Relaxed crystal structures

PrGa2 (P6/mmm), relaxed in PBE:
{"group": "P6/mmm", "cell": {"a": 4.302, "c": 4.344}, "sites": [["Pr", "1a", 0, 0, 0], ["Ga", "2d", "1/3", "2/3", 0.5]]}

PrPt2 (Fd-3m), relaxed in PBE:
{"group": "Fd-3m", "origin": 2, "cell": {"a": 7.838}, "sites": [["Pr", "8b", 0.375, 0.375, 0.375], ["Pt", "16c", 0, 0, 0]]}

PrPt3Si (P4mm), relaxed in PBE:
{"group": "P4mm", "cell": {"a": 4.135, "c": 5.493}, "sites": [["Pr", "1b", 0.5, 0.5, 0.147], ["Pt", "2c", 0.5, 0, 0.6369], ["Pt", "1a", 0, 0, -0.0114], ["Si", "1a", 0, 0, 0.41]]}

PrPt3B (P4mm), relaxed in PBE:
{"group": "P4mm", "cell": {"a": 4.062, "c": 5.108}, "sites": [["Pr", "1b", 0.5, 0.5, 0.12], ["Pt", "2c", 0.5, 0, 0.6032], ["Pt", "1a", 0, 0, 0.0058], ["B", "1a", 0, 0, 0.4187]]}

PrPt3Be (P4mm), relaxed in PBE:
{"group": "P4mm", "cell": {"a": 4.092, "c": 5.257}, "sites": [["Pr", "1b", 0.5, 0.5, 0.135], ["Pt", "2c", 0.5, 0, 0.6131], ["Pt", "1a", 0, 0, -0.0228], ["Be", "1a", 0, 0, 0.4014]]}

PrPt2B (P6222), relaxed in PBE:
{"group": "P6_222", "cell": {"a": 5.503, "c": 8.062}, "sites": [["Pr", "3c", 0.5, 0, 0], ["Pt", "6i", 0.1546, 0.3092, 0], ["B", "3d", 0.5, 0, 0.5]]}

PrPt2Si2 (P4/nmm), relaxed in PBE:
{"group": "P4/nmm", "origin": 2, "cell": {"a": 4.291, "c": 9.89}, "sites": [["Pr", "2c", 0.25, 0.25, 0.7446], ["Pt", "2c", 0.25, 0.25, 0.3798], ["Pt", "2a", 0.75, 0.25, 0], ["Si", "2c", 0.25, 0.25, 0.131], ["Si", "2b", 0.75, 0.25, 0.5]]}

NaPt2Si2 (P4/nmm), no spin, relaxed in PBE:
{"group": "P4/nmm", "origin": 2, "cell": {"a": 4.204, "c": 9.88}, "sites": [["Na", "2c", 0.25, 0.25, 0.7496], ["Pt", "2c", 0.25, 0.25, 0.3714], ["Pt", "2a", 0.75, 0.25, 0], ["Si", "2c", 0.25, 0.25, 0.1279], ["Si", "2b", 0.75, 0.25, 0.5]]}

PrPdPtB (P3212), relaxed in PBE:
{"group": "P3_212", "cell": {"a": 5.487, "c": 8.112}, "sites": [["Pr", "3a", 0.5025, 0.4975, "2/3"], ["Pt", "3a", 0.1596, 0.8404, "2/3"], ["Pd", "3a", 0.8514, 0.1486, "2/3"], ["B", "3b", 0.4935, 0.5065, "1/6"]]}

PrIrPtB (P3212), no spin, relaxed in PBE:
{"group": "P3_212", "cell": {"a": 5.556, "c": 7.712}, "sites": [["Pr", "3a", 0.4995, 0.5005, "2/3"], ["Pt", "3a", 0.1462, 0.8538, "2/3"], ["Ir", "3a", 0.852, 0.148, "2/3"], ["B", "3b", 0.5171, 0.4829, "1/6"]]}

PrIrPtB (P3212), relaxed in PBE:
{"group": "P3_212", "cell": {"a": 5.556, "c": 7.713}, "sites": [["Pr", "3a", 0.4995, 0.5005, "2/3"], ["Pt", "3a", 0.1461, 0.8539, "2/3"], ["Ir", "3a", 0.8519, 0.1481, "2/3"], ["B", "3b", 0.5173, 0.4827, "1/6"]]}

PrPt2Be (P6222), no spin, relaxed in PBE:
{"group": "P6_222", "cell": {"a": 5.899, "c": 7.372}, "sites": [["Pr", "3c", 0.5, 0, 0], ["Pt", "6i", 0.1341, 0.2682, 0], ["Be", "3d", 0.5, 0, 0.5]]}

PrIr2B2 (Fddd), no spin, relaxed in PBE:
{"group": "Fddd", "origin": 2, "cell": {"a": 6.131, "b": 9.437, "c": 10.583}, "sites": [["Pr", "8a", 0.125, 0.125, 0.125], ["Ir", "16g", 0.125, 0.125, 0.4944], ["B", "16f", 0.125, 0.4461, 0.125]]}

PrRh2B2 (Fddd), no spin, relaxed in PBE:
{"group": "Fddd", "origin": 2, "cell": {"a": 6.21, "b": 9.367, "c": 10.343}, "sites": [["Pr", "8a", 0.125, 0.125, 0.125], ["Rh", "16g", 0.125, 0.125, 0.4929], ["B", "16f", 0.125, 0.4462, 0.125]]}

PrRh2B2 (Fddd), relaxed in PBE:
{"group": "Fddd", "origin": 2, "cell": {"a": 6.209, "b": 9.367, "c": 10.342}, "sites": [["Pr", "8a", 0.125, 0.125, 0.125], ["Rh", "16g", 0.125, 0.125, 0.4929], ["B", "16f", 0.125, 0.4462, 0.125]]}
